Relaxed structures: CdInPSe

A uniaxial stress strained CdInPSe along [0001]. Positive strain is tensile. Indices refer to the conventional cell of the ordered crystal (R3m). The atoms and the rest of the lattice relaxed, so that the only stress is the imposed one.

CdInPSe (R3m), -1.5% uniaxial strain along [0001], relaxed in r2SCAN (VASP):
{"group": "R3m", "cell": {"a": 4.247, "c": 20.74}, "sites": [["Cd", "3a", 0, 0, 0.9998], ["In", "3a", 0, 0, 0.49], ["P", "3a", 0, 0, 0.1216], ["Se", "3a", 0, 0, 0.6173]]}

CdInPSe (R3m), -1.5% uniaxial strain along [0001], relaxed in PBEsol (Quantum ESPRESSO):
{"group": "R3m", "cell": {"a": 4.224, "c": 20.574}, "sites": [["Cd", "3a", 0, 0, 0.0005], ["In", "3a", 0, 0, 0.51], ["P", "3a", 0, 0, 0.8788], ["Se", "3a", 0, 0, 0.382]]}

CdInPSe (R3m), -3% uniaxial strain along [0001], relaxed in r2SCAN (VASP):
{"group": "R3m", "cell": {"a": 4.265, "c": 20.425}, "sites": [["Cd", "3a", 0, 0, 0.0009], ["In", "3a", 0, 0, 0.5107], ["P", "3a", 0, 0, 0.8777], ["Se", "3a", 0, 0, 0.382]]}

CdInPSe (R3m), -3% uniaxial strain along [0001], relaxed in PBEsol (Quantum ESPRESSO):
{"group": "R3m", "cell": {"a": 4.243, "c": 20.26}, "sites": [["Cd", "3a", 0, 0, 0.9987], ["In", "3a", 0, 0, 0.4894], ["P", "3a", 0, 0, 0.1218], ["Se", "3a", 0, 0, 0.6187]]}

CdInPSe (R3m), -4.5% uniaxial strain along [0001], relaxed in r2SCAN (VASP):
{"group": "R3m", "cell": {"a": 4.284, "c": 20.109}, "sites": [["Cd", "3a", 0, 0, 0.0017], ["In", "3a", 0, 0, 0.5114], ["P", "3a", 0, 0, 0.877], ["Se", "3a", 0, 0, 0.3812]]}

CdInPSe (R3m), -4.5% uniaxial strain along [0001], relaxed in PBEsol (Quantum ESPRESSO):
{"group": "R3m", "cell": {"a": 4.262, "c": 19.947}, "sites": [["Cd", "3a", 0, 0, 0.9979], ["In", "3a", 0, 0, 0.4887], ["P", "3a", 0, 0, 0.1226], ["Se", "3a", 0, 0, 0.6195]]}

CdInPSe (R3m), -4.5% uniaxial strain along [0001], other dimensions held, relaxed in r2SCAN (VASP):
{"group": "R3m", "cell": {"a": 4.23, "c": 20.109}, "sites": [["Cd", "3a", 0, 0, 0.9988], ["In", "3a", 0, 0, 0.4889], ["P", "3a", 0, 0, 0.1227], ["Se", "3a", 0, 0, 0.6183]]}

CdInPSe (R3m), -4.5% uniaxial strain along [0001], other dimensions held, relaxed in PBEsol (Quantum ESPRESSO):
{"group": "R3m", "cell": {"a": 4.206, "c": 19.947}, "sites": [["Cd", "3a", 0, 0, 0.9984], ["In", "3a", 0, 0, 0.489], ["P", "3a", 0, 0, 0.1223], ["Se", "3a", 0, 0, 0.6191]]}
